Relaxed surfaces of CaIrSi (Pnma)

Miller indices refer to the conventional cell with roughly a = 6.9 Å, b = 4.1 Å, c = 7.5 Å. A slab's termination, or an adsorbate's site, needn't be the most stable one. Unless it was free, the lattice is the bulk crystal's, which may come from another functional.

A (102) slab (16 Ca, 16 Ir and 16 Si atoms), relaxed in PBEsol with the first 19 atoms held:
48
Lattice="4.2375 0 0 0 15.8506 0 0 0 28.1463" pbc="T T F"
Si 1.059 4.848 11.649
Si 1.059 0.808 11.809
Ca 1.059 10.114 12.014
Ir 1.059 7.138 12.45
Ca 1.059 13.786 12.611
Ir 3.178 0.513 13.084
Ir 1.059 2.849 13.119
Ca 3.178 5.426 13.592
Ir 3.178 12.075 13.752
Ca 3.178 9.098 14.189
Si 3.178 2.554 14.394
Si 3.178 14.364 14.553
Si 1.059 11.252 14.771
Si 1.059 7.212 14.93
Ca 1.059 0.668 15.135
Ir 1.059 13.542 15.571
Ca 1.059 4.339 15.732
Ir 3.178 6.917 16.205
Ir 1.059 9.253 16.24
Ca 3.178 12.199 7.828
Ir 3.178 15.15 7.844
Si 3.178 1.517 8.501
Si 1.059 14.284 8.499
Ca 1.059 3.814 8.742
Si 1.059 10.207 8.891
Ir 1.059 0.793 9.319
Ca 1.059 7.366 9.41
Ir 3.178 9.949 9.97
Ir 1.059 12.305 9.98
Ca 3.178 14.819 10.501
Ir 3.178 5.641 10.752
Ca 3.178 2.721 11.089
Si 3.178 11.975 11.28
Si 3.178 7.949 11.441
Ca 3.178 11.825 16.742
Ir 3.178 2.583 16.913
Ca 3.178 15.509 17.245
Si 3.178 9.018 17.394
Si 3.178 4.972 17.769
Si 1.059 1.774 17.903
Si 1.059 13.637 18.01
Ir 1.059 4.074 18.398
Ca 1.059 7.043 18.441
Ir 3.178 13.464 19.149
Ca 1.059 10.999 19.3
Ir 1.059 15.69 19.339
Ca 3.178 2.613 19.928
Si 3.178 15.489 20.34
